Relaxed structures: Pm-3m VIr3(110) on Fm-3m Au(111)

4 cells of VIr3(110) on 11 of Au(111), with [001] along [2-31]; the film is strained by +2.5% and −3.8% in the plane and +0.3% along its normal. The learned potential PET-MAD placed the film on the substrate, for up to three pairs of terminations. DFT then relaxed up to 6 Å on each side of the interface, with the rest of the substrate held and the rest of the film rigid, and the same atoms of each slab alone.

The interface (55 Au, 60 Ir and 20 V atoms), relaxed in r2SCAN+rVV10:
135
Lattice="-1.4537 7.5535 0 -10.1757 -2.5178 0 0 0 38.4" pbc="T T F"
Au -10.174 -0.842 7.322
Au -7.267 -0.842 7.322
Au -4.36 -0.842 7.322
Au -8.721 1.676 7.322
Au -5.813 1.676 7.322
Au -2.906 1.676 7.322
Au -10.174 4.194 7.322
Au -7.267 4.194 7.322
Au -4.36 4.194 7.322
Au -1.452 4.194 7.322
Au -2.906 6.712 7.322
Au -8.722 -0.004 9.75
Au -5.814 -0.004 9.75
Au -2.907 -0.004 9.75
Au -10.176 2.514 9.75
Au -7.268 2.514 9.75
Au -4.361 2.514 9.75
Au -1.454 2.514 9.75
Au -8.722 5.032 9.75
Au -5.814 5.032 9.75
Au -2.907 5.032 9.75
Au -1.454 7.549 9.75
Au -8.722 -1.679 12.121
Au -10.176 0.839 12.121
Au -7.268 0.839 12.121
Au -4.361 0.839 12.121
Au -1.454 0.839 12.121
Au -8.722 3.357 12.121
Au -5.815 3.357 12.121
Au -2.907 3.357 12.121
Au -7.268 5.875 12.121
Au -4.361 5.875 12.121
Au -1.454 5.875 12.121
Au -1.427 4.172 14.332
Au -7.16 -0.837 14.41
Au -4.297 -0.692 14.406
Au -7.274 4.15 14.438
Au -10.11 -0.902 14.476
Au -5.77 1.799 14.525
Au -10.241 4.124 14.453
Au -8.69 1.686 14.555
Au -4.263 4.238 14.561
Au -2.958 6.806 14.603
Au -2.918 1.729 14.738
Au -5.897 5.267 16.58
Au -8.414 -0.184 16.726
Au -1.182 2.812 16.699
Au -8.837 4.874 16.673
Au -1.639 5.477 16.706
Au -5.659 0.136 16.82
Au -6.41 2.74 17.299
Au -2.914 -0.086 17.427
Au -0.168 0.456 17.432
Au -9.138 2.281 17.519
Au -3.723 3.596 17.493
Ir -9.724 0.087 19.132
Ir -7.214 0.774 19.098
Ir -4.63 1.358 19.1
Ir -2.121 2.04 19.143
Ir -7.885 4.559 19.105
Ir -2.806 5.828 19.122
Ir -10.418 3.923 19.165
Ir -5.319 5.172 19.152
V -8.094 -1.467 20.284
V -3.001 -0.185 20.269
V -8.795 2.357 20.319
V -3.711 3.611 20.282
Ir -5.56 -0.819 20.426
Ir -0.462 0.45 20.478
Ir -6.25 2.973 20.453
Ir -1.176 4.228 20.458
Ir -9.723 0.127 21.783
Ir -7.175 0.779 21.772
Ir -4.631 1.376 21.765
Ir -2.089 2.044 21.791
Ir -10.453 3.903 21.795
Ir -7.901 4.541 21.785
Ir -5.371 5.167 21.797
Ir -2.819 5.795 21.782
V -5.541 -0.803 23.024
V -0.458 0.451 23.048
V -6.266 2.961 23.028
V -1.183 4.22 23.033
Ir -8.081 -1.435 23.138
Ir -8.813 2.336 23.148
Ir -2.999 -0.18 23.15
Ir -3.729 3.596 23.153
Ir -9.721 0.134 24.448
Ir -7.178 0.764 24.447
Ir -4.634 1.393 24.448
Ir -2.09 2.023 24.447
Ir -10.448 3.911 24.448
Ir -7.905 4.541 24.447
Ir -5.36 5.17 24.448
Ir -2.817 5.8 24.447
V -8.087 -1.44 25.795
Ir -5.544 -0.809 25.795
V -2.999 -0.181 25.795
Ir -0.456 0.45 25.795
V -8.814 2.337 25.795
Ir -6.271 2.968 25.795
V -3.726 3.596 25.795
Ir -1.183 4.227 25.795
Ir -9.721 0.132 27.143
Ir -7.178 0.768 27.144
Ir -4.633 1.391 27.143
Ir -2.09 2.026 27.144
Ir -10.448 3.909 27.143
Ir -7.905 4.544 27.144
Ir -5.36 5.168 27.143
Ir -2.817 5.803 27.144
Ir -8.087 -1.437 28.491
V -5.542 -0.812 28.468
Ir -3 -0.178 28.491
V -0.454 0.447 28.468
Ir -8.814 2.34 28.491
V -6.269 2.965 28.468
Ir -3.726 3.599 28.491
V -1.181 4.223 28.468
Ir -9.718 0.135 29.904
Ir -7.178 0.765 29.904
Ir -4.63 1.394 29.904
Ir -2.091 2.024 29.904
Ir -10.445 3.912 29.904
Ir -7.905 4.541 29.904
Ir -5.357 5.171 29.904
Ir -2.817 5.8 29.904
V -8.085 -1.441 30.962
V -2.997 -0.182 30.962
V -8.812 2.335 30.962
V -3.724 3.594 30.962
Ir -5.543 -0.807 31.052
Ir -0.455 0.452 31.052
Ir -6.27 2.969 31.052
Ir -1.182 4.228 31.052

The strained slab of Pm-3m VIr3(110) alone (60 Ir and 20 V atoms), relaxed in r2SCAN+rVV10:
80
Lattice="-1.4537 7.5535 0 -10.1757 -2.5178 0 0 0 25.6" pbc="T T F"
Ir -9.656 0.087 6.863
Ir -7.21 0.796 6.863
Ir -4.568 1.346 6.863
Ir -2.122 2.055 6.863
Ir -10.383 3.863 6.863
Ir -7.937 4.572 6.863
Ir -5.295 5.122 6.863
Ir -2.849 5.831 6.863
V -8.069 -1.448 8.027
V -2.981 -0.189 8.027
V -8.796 2.329 8.027
V -3.708 3.588 8.027
Ir -5.525 -0.817 8.121
Ir -0.437 0.442 8.121
Ir -6.252 2.96 8.121
Ir -1.164 4.219 8.121
Ir -9.712 0.135 9.475
Ir -7.154 0.749 9.475
Ir -4.624 1.394 9.475
Ir -2.066 2.008 9.475
Ir -10.439 3.912 9.475
Ir -7.88 4.525 9.475
Ir -5.351 5.171 9.475
Ir -2.793 5.784 9.475
Ir -8.07 -1.446 10.831
V -5.526 -0.818 10.765
Ir -2.982 -0.187 10.831
V -0.438 0.441 10.765
Ir -8.797 2.331 10.831
V -6.253 2.959 10.765
Ir -3.709 3.59 10.831
V -1.165 4.218 10.765
Ir -9.704 0.127 12.137
Ir -7.161 0.757 12.136
Ir -4.617 1.386 12.137
Ir -2.073 2.016 12.136
Ir -10.431 3.904 12.137
Ir -7.888 4.534 12.136
Ir -5.343 5.163 12.137
Ir -2.8 5.793 12.136
V -8.07 -1.447 13.484
Ir -5.527 -0.816 13.484
V -2.982 -0.188 13.484
Ir -0.439 0.443 13.484
V -8.797 2.33 13.484
Ir -6.254 2.961 13.484
V -3.709 3.589 13.484
Ir -1.166 4.22 13.484
Ir -9.704 0.125 14.832
Ir -7.161 0.76 14.833
Ir -4.616 1.384 14.832
Ir -2.073 2.019 14.833
Ir -10.431 3.902 14.832
Ir -7.888 4.537 14.833
Ir -5.343 5.161 14.832
Ir -2.8 5.796 14.833
Ir -8.07 -1.444 16.18
V -5.525 -0.819 16.157
Ir -2.982 -0.185 16.18
V -0.437 0.439 16.157
Ir -8.797 2.333 16.18
V -6.252 2.957 16.157
Ir -3.709 3.592 16.18
V -1.164 4.216 16.157
Ir -9.701 0.128 17.593
Ir -7.161 0.758 17.593
Ir -4.613 1.387 17.593
Ir -2.074 2.016 17.593
Ir -10.428 3.905 17.593
Ir -7.888 4.534 17.593
Ir -5.34 5.163 17.593
Ir -2.8 5.793 17.593
V -8.068 -1.449 18.651
Ir -5.526 -0.815 18.741
V -2.98 -0.19 18.651
Ir -0.438 0.444 18.741
V -8.795 2.328 18.651
Ir -6.253 2.962 18.741
V -3.707 3.587 18.651
Ir -1.165 4.221 18.741

The interface (55 Au, 60 Ir and 20 V atoms), relaxed in r2SCAN+rVV10:
135
Lattice="-1.4537 7.5535 0 -10.1757 -2.5178 0 0 0 38.4" pbc="T T F"
Au -10.174 -0.842 7.371
Au -7.267 -0.842 7.371
Au -4.36 -0.842 7.371
Au -8.721 1.676 7.371
Au -5.813 1.676 7.371
Au -2.906 1.676 7.371
Au -10.174 4.194 7.371
Au -7.267 4.194 7.371
Au -4.36 4.194 7.371
Au -1.452 4.194 7.371
Au -2.906 6.712 7.371
Au -8.722 -0.004 9.799
Au -5.814 -0.004 9.799
Au -2.907 -0.004 9.799
Au -10.176 2.514 9.799
Au -7.268 2.514 9.799
Au -4.361 2.514 9.799
Au -1.454 2.514 9.799
Au -8.722 5.032 9.799
Au -5.814 5.032 9.799
Au -2.907 5.032 9.799
Au -1.454 7.549 9.799
Au -8.722 -1.679 12.17
Au -10.176 0.839 12.17
Au -7.268 0.839 12.17
Au -4.361 0.839 12.17
Au -1.454 0.839 12.17
Au -8.722 3.357 12.17
Au -5.815 3.357 12.17
Au -2.907 3.357 12.17
Au -7.268 5.875 12.17
Au -4.361 5.875 12.17
Au -1.454 5.875 12.17
Au -8.611 1.652 14.44
Au -5.753 1.876 14.435
Au -2.951 6.667 14.39
Au -10.259 -0.896 14.512
Au -7.332 -0.924 14.482
Au -1.444 4.129 14.523
Au -4.291 -0.819 14.596
Au -2.99 1.788 14.636
Au -10.201 4.176 14.591
Au -7.252 4.317 14.594
Au -4.453 4.254 15.298
Au -5.971 0.235 16.557
Au -1.597 0.561 16.742
Au -9.778 2.331 16.746
Au -8.832 -0.154 16.787
Au -2.438 5.499 16.809
Au -7.071 2.691 16.891
Au -4.306 2.345 17.413
Au -10.442 4.815 17.463
Au -7.73 5.3 17.482
Au -5.038 6.157 17.452
Au -1.64 3.068 17.553
Ir -5.934 3.94 19.05
Ir -10.307 -1.074 19.081
Ir -5.21 0.18 19.095
Ir -11.071 2.686 19.11
V -7.748 -0.417 19.167
V -2.666 0.777 19.167
V -8.548 3.229 19.152
V -3.452 4.535 19.16
Ir -6.88 1.729 20.31
Ir -4.319 2.369 20.314
Ir -10.136 4.884 20.347
Ir -7.596 5.504 20.308
Ir -5.03 6.154 20.31
Ir -9.414 1.114 20.37
Ir -1.769 2.994 20.389
Ir -2.493 6.796 20.397
V -10.33 -1.113 21.71
Ir -7.777 -0.471 21.719
Ir -2.698 0.795 21.731
V -11.041 2.684 21.731
Ir -8.489 3.318 21.718
V -5.955 3.942 21.728
Ir -3.409 4.583 21.719
V -5.242 0.143 21.754
Ir -6.863 1.74 23.042
Ir -4.334 2.375 23.034
Ir -10.138 4.886 23.046
Ir -7.586 5.513 23.032
Ir -5.058 6.142 23.041
Ir -9.406 1.109 23.063
Ir -1.783 2.997 23.057
Ir -2.51 6.778 23.065
Ir -10.322 -1.095 24.409
V -7.777 -0.467 24.408
Ir -5.234 0.164 24.409
V -2.689 0.792 24.408
Ir -11.049 2.682 24.409
V -8.504 3.31 24.408
Ir -5.961 3.941 24.409
V -3.416 4.569 24.408
Ir -9.412 1.108 25.755
Ir -6.867 1.736 25.757
Ir -4.324 2.367 25.755
Ir -1.78 2.995 25.757
Ir -10.138 4.885 25.755
Ir -7.594 5.513 25.757
Ir -5.051 6.143 25.755
Ir -2.506 6.772 25.757
V -10.32 -1.097 27.135
Ir -7.777 -0.466 27.078
V -5.232 0.162 27.135
Ir -2.689 0.793 27.078
V -11.047 2.68 27.135
Ir -8.504 3.311 27.078
V -5.959 3.939 27.135
Ir -3.416 4.57 27.078
Ir -9.414 1.11 28.422
Ir -6.866 1.73 28.424
Ir -4.326 2.369 28.422
Ir -1.778 2.989 28.424
Ir -10.141 4.887 28.422
Ir -7.593 5.507 28.424
Ir -5.053 6.146 28.422
Ir -2.505 6.766 28.424
Ir -10.318 -1.095 29.757
Ir -5.23 0.164 29.757
Ir -11.045 2.681 29.757
Ir -5.957 3.94 29.757
V -7.774 -0.462 29.897
V -2.686 0.797 29.897
V -8.501 3.315 29.897
V -3.413 4.574 29.897
Ir -9.365 1.076 31.032
Ir -6.908 1.764 31.034
Ir -4.277 2.335 31.032
Ir -1.82 3.023 31.034
Ir -10.092 4.853 31.032
Ir -7.635 5.541 31.034
Ir -5.004 6.112 31.032
Ir -2.547 6.8 31.034

The strained slab of Pm-3m VIr3(110) alone (60 Ir and 20 V atoms), relaxed in r2SCAN+rVV10:
80
Lattice="-1.4537 7.5535 0 -10.1757 -2.5178 0 0 0 25.6" pbc="T T F"
Ir -10.336 -1.081 6.849
Ir -5.248 0.178 6.849
Ir -11.063 2.696 6.849
Ir -5.975 3.955 6.849
V -7.792 -0.451 6.958
V -2.705 0.808 6.958
V -8.519 3.325 6.958
V -3.431 4.584 6.958
Ir -9.42 1.127 7.977
Ir -6.892 1.747 7.977
Ir -4.332 2.386 7.977
Ir -1.804 3.006 7.977
Ir -10.147 4.904 7.977
Ir -7.619 5.523 7.977
Ir -5.059 6.163 7.977
Ir -2.531 6.782 7.977
Ir -7.793 -0.451 9.412
Ir -2.705 0.808 9.412
Ir -8.52 3.325 9.412
Ir -3.432 4.584 9.412
V -10.337 -1.081 9.453
V -5.249 0.178 9.453
V -11.063 2.696 9.453
V -5.976 3.954 9.453
Ir -9.428 1.116 10.761
Ir -6.884 1.758 10.761
Ir -4.341 2.375 10.761
Ir -1.796 3.017 10.761
Ir -10.155 4.893 10.761
Ir -7.61 5.535 10.761
Ir -5.067 6.152 10.761
Ir -2.523 6.794 10.761
Ir -10.337 -1.08 12.117
V -7.792 -0.452 12.116
Ir -5.249 0.179 12.117
V -2.704 0.807 12.116
Ir -11.064 2.696 12.117
V -8.519 3.324 12.116
Ir -5.976 3.955 12.117
V -3.431 4.583 12.116
Ir -9.427 1.122 13.463
Ir -6.883 1.751 13.465
Ir -4.339 2.381 13.463
Ir -1.795 3.01 13.465
Ir -10.154 4.899 13.463
Ir -7.609 5.528 13.465
Ir -5.066 6.158 13.463
Ir -2.522 6.787 13.465
V -10.335 -1.082 14.843
Ir -7.792 -0.451 14.786
V -5.247 0.177 14.843
Ir -2.704 0.808 14.786
V -11.062 2.694 14.843
Ir -8.519 3.326 14.786
V -5.974 3.953 14.843
Ir -3.431 4.585 14.786
Ir -9.429 1.125 16.13
Ir -6.881 1.745 16.132
Ir -4.341 2.384 16.13
Ir -1.793 3.004 16.132
Ir -10.156 4.902 16.13
Ir -7.608 5.522 16.132
Ir -5.068 6.16 16.13
Ir -2.52 6.781 16.132
Ir -10.333 -1.081 17.465
Ir -5.245 0.178 17.465
Ir -11.06 2.696 17.465
Ir -5.972 3.955 17.465
V -7.789 -0.447 17.605
V -2.701 0.812 17.605
V -8.516 3.329 17.605
V -3.428 4.588 17.605
Ir -9.38 1.091 18.74
Ir -6.923 1.779 18.742
Ir -4.292 2.35 18.74
Ir -1.835 3.038 18.742
Ir -10.107 4.867 18.74
Ir -7.65 5.556 18.742
Ir -5.019 6.126 18.74
Ir -2.562 6.814 18.742
